Relaxed structures: PtSSe on HgI2

In the stack, the two sheets are strained by up to about 3% to share a cell.

The stack (Hg11I22Pt18S18Se18), relaxed in r2SCAN+rVV10:
87
Lattice="9.645 0 0 -3.9928 21.3468 0 0 0 23.7469" pbc="T T F"
I 7.71 0.971 6.989
I 3.838 2.912 6.989
I -0.03 4.851 6.989
I 5.746 6.791 6.989
I 1.875 8.732 6.989
I -1.995 10.673 6.989
I 3.781 12.614 6.988
I -0.091 14.554 6.986
I 5.681 16.495 6.986
I 1.81 18.436 6.987
I -2.059 20.377 6.989
Hg 0.001 0.001 8.794
Hg 5.776 1.944 8.792
Hg 1.905 3.881 8.797
Hg 7.68 5.819 8.797
Hg 3.811 7.761 8.795
Hg -0.062 9.701 8.791
Hg 5.713 11.645 8.791
Hg 1.842 13.584 8.793
Hg -2.027 15.526 8.793
Hg 3.747 17.465 8.792
Hg -0.124 19.404 8.79
I 4.817 0.003 10.606
I 0.952 1.942 10.618
I 6.727 3.881 10.619
I 2.855 5.821 10.617
I -1.012 7.76 10.615
I 4.769 9.701 10.605
I 0.897 11.648 10.6
I 6.667 13.591 10.609
I 2.796 15.523 10.615
I -1.077 17.458 10.605
I 4.693 19.403 10.598
Se 2.376 0.565 14.183
Se 8.578 1.749 14.182
Se 5.142 2.936 14.182
Se 1.708 4.126 14.179
Se 7.917 5.313 14.18
Se 4.483 6.5 14.182
Se 1.045 7.685 14.181
Se 7.248 8.87 14.186
Se 3.808 10.056 14.197
Se 0.373 11.236 14.201
Se 6.583 12.418 14.192
Se 3.149 13.609 14.181
Se -0.288 14.799 14.175
Se 5.919 15.984 14.176
Se 2.483 17.176 14.184
Se -0.951 18.365 14.195
Se 5.258 19.543 14.203
Se 1.823 20.724 14.195
Pt 0.312 0.172 15.524
Pt 6.518 1.357 15.523
Pt 3.081 2.543 15.519
Pt -0.355 3.727 15.516
Pt 5.854 4.913 15.517
Pt 2.418 6.1 15.517
Pt -1.02 7.285 15.518
Pt 5.187 8.471 15.524
Pt 1.749 9.657 15.529
Pt -1.688 10.841 15.529
Pt 4.52 12.029 15.527
Pt 1.085 13.217 15.519
Pt -2.351 14.401 15.515
Pt 3.856 15.587 15.516
Pt 0.42 16.773 15.518
Pt -3.015 17.957 15.524
Pt 3.192 19.144 15.53
Pt -0.245 20.334 15.527
S 4.453 0.964 16.734
S 1.017 2.148 16.73
S 7.226 3.333 16.728
S 3.789 4.517 16.73
S 0.353 5.702 16.727
S 6.561 6.888 16.728
S 3.123 8.072 16.734
S -0.315 9.257 16.734
S 5.892 10.447 16.735
S 2.455 11.635 16.735
S -0.98 12.821 16.73
S 5.23 14.008 16.728
S 1.793 15.191 16.729
S -1.643 16.372 16.728
S 4.565 17.558 16.732
S 1.126 18.746 16.735
S -2.31 19.934 16.733
S 3.898 21.123 16.734
